Relaxed structures from a DFT study of Si on Al's site next to a vacancy of Al in AlN (P63mc)

They can include metastable forms, forms that only their symmetry keeps from distorting, and reference structures, such as a clean host or a free molecule. Many lattices were held, and may come from another functional. Learned potentials proposed many of the starting structures, and made any amorphous part.

A supercell with the defect (34 Al, 36 N and 1 Si atoms, charge -1, net moment 1 μB), relaxed in HSE06:
71
Lattice="-7.7678 -2.6908 -4.9789 7.7678 2.6908 -4.9789 4.6607 -8.0725 4.9789" pbc="T T T"
N 1.567 -0.883 -8.055
N -1.536 -0.949 -8.016
Al 0.026 -1.772 -7.449
N 1.543 -4.477 -5.677
N -1.55 -4.48 -5.56
N 4.657 -4.482 -5.568
N -3.108 -1.802 -5.562
N 0.022 -1.787 -5.564
N 3.111 -1.8 -5.56
N 4.655 0.888 -5.55
Al 1.569 -6.316 -5.013
Al 4.635 -6.303 -5.003
Al -3.106 -3.585 -4.967
Al -0.007 -3.574 -4.984
Al 3.115 -3.599 -4.994
Al -1.55 -0.863 -5.038
Al 1.564 -0.881 -4.963
Al 4.666 -0.898 -4.966
Al 6.215 1.809 -4.96
N -1.546 -1.148 -3.164
N 4.686 -6.26 -3.065
N -1.585 -6.246 -3.06
N 1.507 -6.248 -3.088
N 7.782 -6.248 -3.076
N -3.127 -3.605 -3.063
N 0.005 -3.582 -3.088
N 3.086 -3.594 -3.099
N 6.179 -3.585 -3.072
N 1.584 -0.897 -3.064
N 4.681 -0.91 -3.067
N -4.773 -6.328 -3.04
N 7.845 -0.899 -3.028
Al 3.097 -7.167 -2.585
Al -3.123 -7.248 -2.489
Al -0.02 -7.17 -2.488
Al 6.219 -7.148 -2.485
Al -4.681 -4.492 -2.472
Al -1.552 -4.475 -2.474
Al 1.545 -4.492 -2.485
Al 4.647 -4.489 -2.484
Al 7.775 -4.442 -2.484
Al -3.15 -1.797 -2.452
Al 0.054 -1.79 -2.454
Al 3.121 -1.804 -2.482
Al 6.227 -1.812 -2.477
Si 9.298 -1.821 -2.493
Al 4.67 0.888 -2.476
N -1.538 -9.866 -0.579
N 0 -7.172 -0.586
N 3.093 -7.16 -0.626
N 6.228 -7.184 -0.602
N -1.54 -4.475 -0.566
N 1.553 -4.471 -0.608
N 4.638 -4.465 -0.59
N 7.743 -4.481 -0.583
N 0.012 -1.805 -0.566
N 3.112 -1.802 -0.573
N 10.869 -4.508 -0.339
Al 0.002 -8.96 -0.001
Al -1.555 -6.288 0.009
Al 1.561 -6.264 0.038
Al 4.653 -6.285 0.04
Al 7.758 -6.271 0.022
Al 0.021 -3.595 0.013
Al 3.09 -3.601 -0.002
Al 6.195 -3.596 0.022
Al 1.558 -0.881 0.005
N 4.812 -6.216 1.838
N 7.81 -6.28 1.914
N 1.37 -6.071 1.871
Al 6.2 -7.148 2.487

A supercell with the defect (34 Al, 36 N and 1 Si atoms, charge -1, net moment 1 μB), relaxed in PBEsol:
71
Lattice="-7.7678 -2.6908 -4.9789 7.7678 2.6908 -4.9789 4.6607 -8.0725 4.9789" pbc="T T T"
N -1.544 -0.933 -8.056
N 1.559 -0.887 -8.06
Al 0.011 -1.767 -7.453
N 1.54 -4.473 -5.674
N -1.551 -4.485 -5.562
N 4.658 -4.477 -5.564
N -3.107 -1.802 -5.571
N 0.014 -1.785 -5.571
N 3.105 -1.803 -5.559
N 4.647 0.882 -5.559
Al 1.552 -6.3 -5.027
Al 4.661 -6.289 -5
Al -3.105 -3.582 -4.963
Al -0.014 -3.568 -4.977
Al 3.11 -3.595 -4.988
Al 1.554 -0.889 -4.964
Al 4.662 -0.899 -4.973
Al 6.216 1.787 -5.008
Al -1.554 -0.878 -4.941
N -1.585 -6.256 -3.063
N 1.525 -6.27 -3.103
N 4.673 -6.273 -3.071
N 7.777 -6.258 -3.079
N -3.138 -3.623 -3.063
N 0.021 -3.609 -3.087
N 3.091 -3.601 -3.096
N 6.184 -3.593 -3.072
N -1.549 -1.091 -3.118
N 1.577 -0.908 -3.066
N 4.68 -0.913 -3.072
N -4.774 -6.328 -3.04
N 7.838 -0.898 -3.033
Al -3.132 -7.216 -2.479
Al -0.019 -7.178 -2.493
Al 3.096 -7.183 -2.543
Al 6.223 -7.159 -2.49
Al -4.687 -4.489 -2.473
Al -1.553 -4.469 -2.483
Al 1.551 -4.503 -2.486
Al 4.647 -4.494 -2.486
Al 7.781 -4.458 -2.489
Al -3.103 -1.785 -2.482
Al 0.002 -1.787 -2.483
Al 3.117 -1.808 -2.484
Al 6.226 -1.814 -2.48
Si 9.291 -1.817 -2.493
Al 4.672 0.889 -2.482
N -1.537 -9.871 -0.58
N 0.003 -7.174 -0.589
N 3.091 -7.175 -0.615
N 6.217 -7.185 -0.6
N -1.541 -4.479 -0.57
N 1.558 -4.487 -0.605
N 4.639 -4.478 -0.587
N 7.743 -4.487 -0.585
N 0.017 -1.815 -0.574
N 3.114 -1.807 -0.576
N 10.879 -4.494 -0.379
Al 0.011 -8.967 -0.001
Al -1.548 -6.284 0.009
Al 1.565 -6.275 0.05
Al 4.641 -6.297 0.025
Al 7.759 -6.282 0.011
Al 0.023 -3.6 0.005
Al 3.09 -3.603 -0.003
Al 6.195 -3.597 0.016
Al 1.556 -0.895 -0.001
N 4.815 -6.204 1.848
N 7.794 -6.286 1.908
N 1.385 -6.08 1.887
Al 6.207 -7.177 2.494

A supercell with the defect (34 Al, 36 N and 1 Si atoms, charge -1, net moment 1 μB), relaxed in RPBE:
71
Lattice="-7.7678 -2.6908 -4.9789 7.7678 2.6908 -4.9789 4.6607 -8.0725 4.9789" pbc="T T T"
N -1.544 -0.926 -8.065
N 1.558 -0.887 -8.059
Al 0.009 -1.766 -7.454
N 1.542 -4.473 -5.673
N -1.55 -4.486 -5.563
N 4.659 -4.474 -5.565
N -3.105 -1.801 -5.571
N 0.01 -1.784 -5.57
N 3.104 -1.802 -5.559
N 4.644 0.882 -5.56
Al 1.549 -6.298 -5.037
Al 4.667 -6.285 -5.012
Al -3.104 -3.582 -4.964
Al -0.014 -3.567 -4.978
Al 3.111 -3.593 -4.988
Al 1.551 -0.888 -4.964
Al 4.661 -0.899 -4.974
Al 6.216 1.78 -5.02
Al -1.556 -0.878 -4.924
N -1.581 -6.254 -3.064
N 1.535 -6.275 -3.111
N 4.667 -6.277 -3.08
N 7.775 -6.259 -3.079
N -3.139 -3.625 -3.064
N 0.024 -3.608 -3.088
N 3.092 -3.6 -3.096
N 6.185 -3.595 -3.072
N -1.554 -1.07 -3.099
N 1.575 -0.906 -3.067
N 4.681 -0.911 -3.072
N -4.772 -6.328 -3.042
N 7.839 -0.899 -3.035
Al -3.128 -7.217 -2.482
Al -0.016 -7.178 -2.496
Al 3.099 -7.184 -2.526
Al 6.22 -7.158 -2.491
Al -4.687 -4.49 -2.474
Al -1.552 -4.468 -2.485
Al 1.553 -4.504 -2.489
Al 4.647 -4.497 -2.487
Al 7.783 -4.46 -2.49
Al -3.101 -1.787 -2.485
Al -0.004 -1.785 -2.487
Al 3.115 -1.806 -2.486
Al 6.226 -1.815 -2.481
Si 9.294 -1.82 -2.495
Al 4.672 0.891 -2.484
N -1.535 -9.872 -0.581
N 0.006 -7.173 -0.59
N 3.092 -7.177 -0.606
N 6.212 -7.182 -0.599
N -1.541 -4.478 -0.571
N 1.559 -4.491 -0.607
N 4.64 -4.481 -0.587
N 7.744 -4.489 -0.586
N 0.019 -1.816 -0.575
N 3.114 -1.808 -0.577
N 10.882 -4.495 -0.414
Al 0.013 -8.967 -0.002
Al -1.546 -6.283 0.007
Al 4.639 -6.297 0.044
Al 7.757 -6.283 0.01
Al 0.025 -3.6 0.002
Al 3.091 -3.604 -0.004
Al 6.195 -3.598 0.016
Al 1.558 -0.895 -0.001
Al 1.568 -6.277 0.057
N 7.793 -6.287 1.907
N 4.793 -6.212 1.869
N 1.4 -6.09 1.897
Al 6.201 -7.173 2.492

A supercell with the defect (34 Al, 36 N and 1 Si atoms, charge -1, net moment 1 μB), relaxed in r2SCAN:
71
Lattice="-7.7678 -2.6908 -4.9789 7.7678 2.6908 -4.9789 4.6607 -8.0725 4.9789" pbc="T T T"
N 1.564 -0.885 -8.056
N -1.538 -0.946 -8.024
Al 0.022 -1.771 -7.448
N 1.543 -4.477 -5.674
N -1.55 -4.481 -5.561
N 4.656 -4.483 -5.568
N -3.106 -1.801 -5.561
N 0.019 -1.786 -5.564
N 3.11 -1.802 -5.561
N 4.653 0.886 -5.551
Al 1.565 -6.314 -5.015
Al 4.639 -6.302 -5.005
Al -3.105 -3.584 -4.965
Al -0.008 -3.573 -4.982
Al 3.115 -3.598 -4.993
Al -1.55 -0.863 -5.01
Al 1.562 -0.883 -4.963
Al 4.665 -0.899 -4.967
Al 6.215 1.802 -4.968
N 1.511 -6.253 -3.091
N 4.683 -6.264 -3.07
N -1.584 -6.249 -3.062
N 7.78 -6.25 -3.077
N -3.128 -3.606 -3.063
N 0.009 -3.586 -3.088
N 3.088 -3.595 -3.099
N 6.18 -3.587 -3.073
N -1.545 -1.128 -3.149
N 1.583 -0.9 -3.066
N 4.68 -0.91 -3.068
N -4.771 -6.327 -3.043
N 7.843 -0.898 -3.03
Al 3.097 -7.172 -2.572
Al -3.125 -7.243 -2.488
Al -0.019 -7.172 -2.489
Al 6.22 -7.151 -2.487
Al -4.682 -4.49 -2.472
Al -1.552 -4.474 -2.476
Al 1.547 -4.493 -2.486
Al 4.647 -4.491 -2.486
Al 7.776 -4.446 -2.485
Al -3.138 -1.79 -2.456
Al 0.043 -1.787 -2.46
Al 3.12 -1.805 -2.483
Al 6.226 -1.812 -2.477
Si 9.297 -1.822 -2.493
Al 4.671 0.889 -2.475
N -1.538 -9.868 -0.581
N 0 -7.173 -0.588
N 3.093 -7.162 -0.623
N 6.226 -7.185 -0.603
N -1.541 -4.477 -0.568
N 1.554 -4.474 -0.608
N 4.638 -4.468 -0.592
N 7.743 -4.484 -0.584
N 0.013 -1.807 -0.567
N 3.113 -1.803 -0.574
N 10.869 -4.51 -0.351
Al 0.004 -8.962 -0.001
Al -1.554 -6.288 0.008
Al 1.561 -6.266 0.04
Al 4.652 -6.287 0.036
Al 7.759 -6.275 0.02
Al 0.021 -3.596 0.011
Al 3.091 -3.602 -0.003
Al 6.195 -3.597 0.02
Al 1.557 -0.885 0.004
N 4.816 -6.214 1.836
N 7.807 -6.282 1.913
N 1.369 -6.073 1.873
Al 6.202 -7.155 2.488
